Relaxed structures from a DFT study of these cases, among others:
- the reaction ZrBr* + F* + HBr(g) → ZrBr2* + HF(g) at a top Zr atom (originally bonded to 6 F) on β-ZrF4(-111)
- the reaction ZrBr2* + 2 F* → Zr vacancy + ZrF2Br2(g) at a top Zr atom (originally bonded to 6 F) on β-ZrF4(-111)
- the reaction Zr* + 4 F* → Zr vacancy + ZrF4(g) at a top Zr atom (originally bonded to 6 F) on β-ZrF4(-111)
- the reaction Zr* + 4 F* + 2 HBr(g) → Zr vacancy + ZrF2Br2(g) + 2 HF(g) at a top Zr atom (originally bonded to 6 F) on β-ZrF4(-111)
- the etch reaction ZrF4(s) + 2 HBr(g) → ZrF2Br2(g) + 2 HF(g) of bulk ZrF4 (C2/c)
- the reaction ZrBr* + F* + SiBr4(g) → ZrBr2* + SiFBr3(g) at a top Zr atom (originally bonded to 6 F) on β-ZrF4(-111)
- the reaction Zr* + 4 F* + 2 SiBr4(g) → Zr vacancy + ZrF2Br2(g) + 2 SiFBr3(g) at a top Zr atom (originally bonded to 6 F) on β-ZrF4(-111)
- a top Zr atom (originally bonded to 6 F) carrying 1 Br (the surface has 1 F fewer) on β-ZrF4(-111)

They can include metastable forms and reference structures, such as a clean host or a free molecule. Learned potentials proposed many of the starting structures, and made any amorphous part.

A slab (Br2F106Zr27), relaxed in r2SCAN+rVV10 with the first 40 atoms held:
135
Lattice="12.5928 0 0 -5.6259 14.2797 0 0 0 30" pbc="T T F"
F 6.562 5.092 6
F 6.148 13.282 6.018
F -0.37 8.184 6.238
F 1.135 10.67 6.421
F 6.27 8.835 6.526
F -0.159 4.394 6.559
F 0.443 13.901 6.705
F 3.51 0.959 6.776
F 0.489 1.557 6.794
F 4.364 11.042 6.801
F -3.847 11.376 6.829
F 8.179 2.036 6.931
F 2.119 6.652 6.933
F -2.265 6.295 7.135
F 5.268 2.695 7.272
Zr 12.093 0.12 7.498
Zr 0.02 9.569 7.461
F -1.667 10.677 7.642
F 10.385 1.208 7.726
Zr 5.885 4.556 7.659
F 4.163 5.598 7.713
Zr 5.387 9.849 7.846
Zr 4.942 0.502 7.925
Zr -1.109 5.087 8.024
F 9.955 3.728 8.215
F 3.912 8.376 8.154
F -2.123 13.208 8.306
F -4.617 13.315 8.34
F 6.993 10.913 8.529
F 7.528 3.866 8.616
F 1.436 8.527 8.563
Zr -3.421 11.593 8.655
F 5.202 13.104 8.728
Zr 8.681 2.07 8.759
F 0.542 6.084 8.799
Zr 2.582 6.747 8.757
F -1.248 8.412 8.835
F 6.688 1.378 8.873
F 6.454 6.139 8.859
F 0.396 10.797 9.154
F 6.308 8.599 9.31
F 8.804 0.084 9.442
F -0.341 3.64 9.441
F -3.409 9.6 9.389
F -0.141 1.014 9.461
F 3.991 1.587 9.549
F 4.374 10.827 9.527
F 0.04 13.418 9.475
F 5.03 3.992 9.567
F 2.652 4.785 9.648
F -1.964 6.058 9.759
F 4.341 6.827 10.072
F 8.306 7.247 10.101
F 10.343 2.108 10.241
F -1.773 11.538 10.171
F 2.131 12.142 10.194
Zr -2.419 7.979 10.409
Zr 4.06 12.682 10.37
F 1.686 2.599 10.537
F -4.275 12.055 10.607
Zr 6.266 7.158 10.699
F 7.943 2.68 10.762
Zr 3.635 3.188 10.774
F 1.873 7.259 10.803
Zr 0.116 11.911 10.839
Zr -0.35 2.295 11.026
F -0.491 7.815 11.144
F 5.936 12.731 11.094
F 6.843 5.19 11.201
F 0.746 9.915 11.429
F 5.604 2.819 11.639
F 5.622 9.007 11.554
F 0.252 0.441 11.829
F -0.777 4.235 11.818
F -2.52 9.36 11.804
F -0.493 13.787 11.858
F 3.671 14.077 11.877
F 4 11.327 11.998
F 3.591 4.702 12.076
F -2.548 6.686 12.14
F 3.474 1.739 12.212
F 9.288 4.259 12.151
F 3.094 8.955 12.2
F -3.127 13.655 12.337
F 5.115 6.704 12.41
F 7.492 7.459 12.376
Zr 7.298 3.652 12.461
Zr 1.051 8.168 12.485
F -1.027 11.434 12.534
F 1.412 12.064 12.499
Zr 7.532 12.759 12.511
F 10.874 1.904 12.647
F 0.822 2.609 12.851
F 6.287 11.119 13.096
F -3.764 11.185 13.052
F -0.126 6.527 13.243
Zr 4.729 9.72 13.243
F 8.117 1.988 13.292
Zr -1.757 5.164 13.371
F 2.326 6.705 13.36
Zr 4.105 0.047 13.537
F -0.753 8.9 13.536
F 5.531 13.524 13.523
F 5.585 4.273 13.626
F 7.828 5.232 13.788
Zr 9.763 0.634 13.86
Zr 4.107 5.807 14.02
F 1.549 9.616 13.963
Zr -2.129 10.403 14.004
F 9.106 8.779 14.066
F 5.161 1.494 14.202
F 6.447 8.897 14.212
F 2.898 13.293 14.215
F 2.836 4.065 14.274
F 4.117 8.106 14.309
F -4.739 13.225 14.316
F 0.259 13.34 14.37
F 10.092 3.785 14.48
F -0.045 4.365 14.5
Zr 7.806 7.258 14.487
F 3.622 10.855 14.509
F -2.144 12.65 14.486
F 2.548 1.194 14.566
Zr 1.554 11.7 14.569
F 9.821 6.427 14.657
Zr 1.302 2.822 14.868
F 5.942 6.438 14.863
F -0.288 10.932 14.986
F 9.039 1.1 15.542
Br 11.922 1.315 15.64
F 3.597 5.933 15.823
F -2.662 10.391 15.807
F 7.923 7.527 16.335
F 1.893 11.882 16.404
Br 1.861 3.331 17.236

A slab (Br2F106Zr27), relaxed in r2SCAN+rVV10 with the first 40 atoms held:
135
Lattice="12.5928 0 0 -5.6259 14.2797 0 0 0 30" pbc="T T F"
F 6.562 5.092 6
F 6.148 13.282 6.018
F -0.37 8.184 6.238
F 1.135 10.67 6.421
F 6.27 8.835 6.526
F -0.159 4.394 6.559
F 0.443 13.901 6.705
F 3.51 0.959 6.776
F 0.489 1.557 6.794
F 4.364 11.042 6.801
F -3.847 11.376 6.829
F 8.179 2.036 6.931
F 2.119 6.652 6.933
F -2.265 6.295 7.135
F 5.268 2.695 7.272
Zr 12.093 0.12 7.498
Zr 0.02 9.569 7.461
F -1.667 10.677 7.642
F 10.385 1.208 7.726
Zr 5.885 4.556 7.659
F 4.163 5.598 7.713
Zr 5.387 9.849 7.846
Zr 4.942 0.502 7.925
Zr -1.109 5.087 8.024
F 9.955 3.728 8.215
F 3.912 8.376 8.154
F -2.123 13.208 8.306
F -4.617 13.315 8.34
F 6.993 10.913 8.529
F 7.528 3.866 8.616
F 1.436 8.527 8.563
Zr -3.421 11.593 8.655
F 5.202 13.104 8.728
Zr 8.681 2.07 8.759
F 0.542 6.084 8.799
Zr 2.582 6.747 8.757
F -1.248 8.412 8.835
F 6.688 1.378 8.873
F 6.454 6.139 8.859
F 0.396 10.797 9.154
F 6.266 8.59 9.332
F -0.311 3.645 9.432
F -3.416 9.601 9.383
F 0.054 13.404 9.448
F 8.815 0.097 9.465
F -0.167 0.975 9.493
F 3.992 1.572 9.543
F 4.4 10.835 9.531
F 5.012 3.98 9.561
F 2.647 4.783 9.66
F -1.97 6.085 9.768
F 4.323 6.813 10.074
F 10.348 2.155 10.204
F 8.276 7.277 10.155
F -1.766 11.542 10.173
F 2.146 12.142 10.175
Zr -2.429 8.011 10.402
Zr 4.071 12.69 10.377
F 1.694 2.552 10.488
F -4.299 12.024 10.603
Zr 6.229 7.141 10.727
F 7.93 2.638 10.807
Zr 3.623 3.166 10.772
F 1.864 7.248 10.794
Zr 0.14 11.912 10.832
Zr -0.329 2.304 11.019
F -0.493 7.943 11.106
F 5.939 12.85 11.138
F 6.734 5.163 11.223
F 0.825 9.949 11.429
F 5.577 2.805 11.635
F 5.661 8.992 11.601
F -0.912 4.21 11.789
F -2.536 9.386 11.822
F -0.448 13.774 11.82
F 0.376 0.499 11.897
F 3.649 14.03 11.911
F 4.016 11.323 11.972
F 9.153 4.4 12.082
F 3.486 4.634 12.132
F -2.573 6.78 12.147
F 3.464 1.683 12.17
F 3.125 8.935 12.17
F -3.067 13.559 12.284
F 5.008 6.687 12.435
F 7.431 7.353 12.427
F 10.889 1.819 12.543
Zr 7.264 3.635 12.482
Zr 1.074 8.18 12.46
F -0.989 11.404 12.527
F 1.451 12.114 12.502
Zr -5.027 12.768 12.513
F 0.838 2.833 12.827
F -0.108 6.45 12.979
F -3.78 11.16 13.081
F 6.28 11.162 13.103
Zr -1.819 5.229 13.31
Zr 4.72 9.734 13.258
F 8.12 2.005 13.401
F 2.321 6.727 13.392
F -0.724 8.839 13.543
Zr -1.492 14.27 13.501
F 5.534 4.227 13.634
F 5.563 13.594 13.615
Zr 9.809 0.676 13.863
F 7.759 5.16 13.884
F 1.588 9.643 13.93
Zr 4.037 5.706 14.036
Zr -2.122 10.362 13.984
F 5.177 1.468 14.137
F 9.085 8.731 14.08
F 10.16 3.628 14.214
F 6.45 8.904 14.224
F -4.71 13.254 14.311
F 2.838 13.468 14.32
F 2.875 3.914 14.405
F 4.078 8.237 14.377
F 0.246 13.332 14.378
F 2.567 1.03 14.464
Zr 7.737 7.237 14.527
F 3.627 10.978 14.469
F -2.13 12.586 14.458
Zr 1.568 11.721 14.564
F 9.729 6.378 14.657
F -0.364 1.584 14.816
Zr 1.287 2.597 14.895
F 5.849 6.43 14.855
F -0.26 10.908 14.954
Br -0.034 4.881 15.43
F 9.695 1.134 15.673
F 3.499 5.944 15.817
F -2.613 10.324 15.796
F 7.846 7.485 16.379
F 1.885 11.889 16.404
Br 1.856 2.387 17.31

A slab (Br2F106Zr27), relaxed in r2SCAN+rVV10 with the first 40 atoms held:
135
Lattice="12.5928 0 0 -5.6259 14.2797 0 0 0 30" pbc="T T F"
F 6.562 5.092 6
F 6.148 13.282 6.018
F -0.37 8.184 6.238
F 1.135 10.67 6.421
F 6.27 8.835 6.526
F -0.159 4.394 6.559
F 0.443 13.901 6.705
F 3.51 0.959 6.776
F 0.489 1.557 6.794
F 4.364 11.042 6.801
F -3.847 11.376 6.829
F 8.179 2.036 6.931
F 2.119 6.652 6.933
F -2.265 6.295 7.135
F 5.268 2.695 7.272
Zr 12.093 0.12 7.498
Zr 0.02 9.569 7.461
F -1.667 10.677 7.642
F 10.385 1.208 7.726
Zr 5.885 4.556 7.659
F 4.163 5.598 7.713
Zr 5.387 9.849 7.846
Zr 4.942 0.502 7.925
Zr -1.109 5.087 8.024
F 9.955 3.728 8.215
F 3.912 8.376 8.154
F -2.123 13.208 8.306
F -4.617 13.315 8.34
F 6.993 10.913 8.529
F 7.528 3.866 8.616
F 1.436 8.527 8.563
Zr -3.421 11.593 8.655
F 5.202 13.104 8.728
Zr 8.681 2.07 8.759
F 0.542 6.084 8.799
Zr 2.582 6.747 8.757
F -1.248 8.412 8.835
F 6.688 1.378 8.873
F 6.454 6.139 8.859
F 0.396 10.797 9.154
F 6.271 8.585 9.324
F -0.288 3.621 9.394
F -3.421 9.605 9.383
F 0.073 13.39 9.421
F 8.82 0.101 9.476
F -0.177 0.965 9.488
F 4.413 10.836 9.542
F 4.019 1.556 9.599
F 4.986 3.987 9.552
F 2.635 4.783 9.682
F -1.961 6.083 9.762
F 4.328 6.813 10.069
F 8.282 7.269 10.13
F 10.344 2.165 10.195
F -1.756 11.541 10.163
F 2.166 12.138 10.178
Zr -2.431 8.012 10.4
Zr 4.089 12.696 10.39
F 1.708 2.518 10.477
F -4.255 12.076 10.617
Zr 6.244 7.135 10.718
F 7.907 2.623 10.821
Zr 3.612 3.179 10.792
F 1.866 7.251 10.802
Zr 0.156 11.909 10.82
Zr -0.331 2.31 10.996
F -0.494 7.941 11.108
F 5.966 12.806 11.129
F 6.774 5.159 11.238
F 0.855 9.95 11.418
F 5.557 2.848 11.613
F 5.678 8.999 11.588
F -0.883 4.246 11.726
F -2.538 9.382 11.815
F -0.432 13.769 11.777
F 0.345 0.497 11.881
F 3.724 14.056 11.915
F 4.026 11.326 11.995
F 9.18 4.332 12.084
F -2.595 6.759 12.12
F 3.494 4.645 12.152
F 3.152 8.932 12.177
F 3.442 1.747 12.305
F 5.037 6.688 12.414
F 7.452 7.389 12.412
F -3.044 13.658 12.356
F 10.878 1.903 12.541
Zr 7.248 3.607 12.503
Zr 1.065 8.19 12.465
F -0.963 11.395 12.499
F 1.46 12.127 12.503
Zr -5.009 12.786 12.524
F 0.835 2.799 12.787
F -0.156 6.537 13.066
F -3.751 11.188 13.063
F 6.3 11.165 13.103
Zr 4.749 9.726 13.249
Zr -1.836 5.195 13.273
F 8.198 2.02 13.406
F 2.296 6.746 13.41
Zr 4.237 0.032 13.489
F -0.71 8.901 13.535
F 5.618 13.608 13.602
F 5.505 4.256 13.66
F 5.491 1.468 13.835
F 7.781 5.174 13.843
Zr 9.878 0.706 13.889
F 1.62 9.65 13.929
Zr -2.094 10.405 13.99
Zr 4.051 5.792 14.05
F 9.108 8.771 14.089
F 6.463 8.916 14.222
F 10.087 3.714 14.329
F 4.113 8.154 14.34
F -4.682 13.251 14.328
F 2.913 13.458 14.295
F 2.626 4.155 14.411
F -0.195 4.561 14.432
F -2.054 12.578 14.402
F 0.295 13.357 14.395
Zr 7.788 7.251 14.508
F 3.672 10.939 14.497
F 9.783 6.398 14.639
Zr 1.623 11.73 14.559
F -0.502 1.662 14.77
F 5.912 6.453 14.839
Zr 0.992 2.942 14.891
F -0.206 10.936 14.952
Br 2.816 1.108 15.555
F 9.667 1.11 15.704
F -2.569 10.366 15.808
F 3.629 5.948 15.873
F 7.893 7.502 16.36
F 1.931 11.917 16.399
Br 0.75 3.59 17.278

A slab (Br2F106Zr27), relaxed in r2SCAN+rVV10 with the first 40 atoms held:
135
Lattice="12.5928 0 0 -5.6259 14.2797 0 0 0 30" pbc="T T F"
F 6.562 5.092 6
F 6.148 13.282 6.018
F -0.37 8.184 6.238
F 1.135 10.67 6.421
F 6.27 8.835 6.526
F -0.159 4.394 6.559
F 0.443 13.901 6.705
F 3.51 0.959 6.776
F 0.489 1.557 6.794
F 4.364 11.042 6.801
F -3.847 11.376 6.829
F 8.179 2.036 6.931
F 2.119 6.652 6.933
F -2.265 6.295 7.135
F 5.268 2.695 7.272
Zr 12.093 0.12 7.498
Zr 0.02 9.569 7.461
F -1.667 10.677 7.642
F 10.385 1.208 7.726
Zr 5.885 4.556 7.659
F 4.163 5.598 7.713
Zr 5.387 9.849 7.846
Zr 4.942 0.502 7.925
Zr -1.109 5.087 8.024
F 9.955 3.728 8.215
F 3.912 8.376 8.154
F -2.123 13.208 8.306
F -4.617 13.315 8.34
F 6.993 10.913 8.529
F 7.528 3.866 8.616
F 1.436 8.527 8.563
Zr -3.421 11.593 8.655
F 5.202 13.104 8.728
Zr 8.681 2.07 8.759
F 0.542 6.084 8.799
Zr 2.582 6.747 8.757
F -1.248 8.412 8.835
F 6.688 1.378 8.873
F 6.454 6.139 8.859
F 0.396 10.797 9.154
F 6.303 8.591 9.299
F -0.335 3.637 9.448
F -3.423 9.602 9.376
F 0.064 13.39 9.427
F 8.815 0.091 9.459
F -0.156 1.01 9.485
F 4.399 10.835 9.54
F 3.979 1.572 9.585
F 4.996 3.989 9.55
F 2.642 4.781 9.665
F -1.963 6.069 9.764
F 4.337 6.826 10.069
F 8.297 7.25 10.1
F 10.336 2.126 10.248
F -1.763 11.537 10.161
F 2.156 12.137 10.194
Zr -2.431 8 10.397
Zr 4.08 12.691 10.382
F 1.674 2.605 10.613
F -4.258 12.088 10.618
Zr 6.262 7.154 10.698
F 7.912 2.658 10.766
Zr 3.627 3.19 10.8
F 1.871 7.248 10.801
Zr 0.143 11.899 10.825
Zr -0.36 2.3 11.049
F -0.501 7.867 11.113
F 5.953 12.803 11.115
F 6.807 5.184 11.21
F 0.8 9.914 11.416
F 5.656 9.022 11.543
F 5.578 2.851 11.603
F -0.82 4.23 11.814
F -2.531 9.383 11.792
F -0.419 13.762 11.785
F 0.332 0.483 11.864
F 3.671 14.07 11.899
F 4.023 11.336 12.005
F 9.233 4.304 12.065
F 3.572 4.703 12.104
F -2.599 6.744 12.133
F 3.131 8.946 12.189
F 3.463 1.766 12.316
F 5.096 6.723 12.407
F 7.476 7.456 12.38
F -3.048 13.676 12.375
Zr 7.272 3.634 12.466
Zr 1.046 8.162 12.469
F -0.991 11.41 12.506
F 1.434 12.049 12.51
Zr -5.026 12.789 12.527
F 10.884 1.878 12.646
F 0.773 2.686 12.965
F -0.152 6.525 13.126
F 6.302 11.15 13.087
F -3.755 11.201 13.055
Zr 4.753 9.719 13.228
F 8.179 2.006 13.274
Zr -1.848 5.195 13.314
F 2.308 6.726 13.388
Zr 4.248 0.022 13.5
F -0.741 8.897 13.518
F 5.566 4.283 13.634
F 5.571 13.566 13.554
F 5.526 1.437 13.819
F 7.831 5.236 13.773
Zr 9.756 0.631 13.877
Zr 4.104 5.839 14.035
F 1.582 9.584 13.958
Zr -2.108 10.413 13.997
F 9.106 8.795 14.055
F 6.457 8.919 14.209
F 2.937 13.261 14.227
F 2.763 4.16 14.322
F 4.131 8.109 14.313
F -4.695 13.266 14.326
F 10.01 3.77 14.382
F -2.063 12.587 14.425
F 0.304 13.312 14.396
F -0.219 4.546 14.526
Zr 7.811 7.275 14.488
F 3.652 10.835 14.52
Zr 1.599 11.655 14.572
F 9.809 6.444 14.665
F 5.956 6.451 14.856
Zr 1.147 3.07 14.98
F -0.245 10.898 14.977
F 9.003 1.079 15.55
Br 2.933 1.165 15.606
Br 11.874 1.408 15.705
F -2.626 10.378 15.805
F 3.643 5.951 15.853
F 7.915 7.559 16.334
F 1.917 11.852 16.41
F 1.269 3.838 16.688
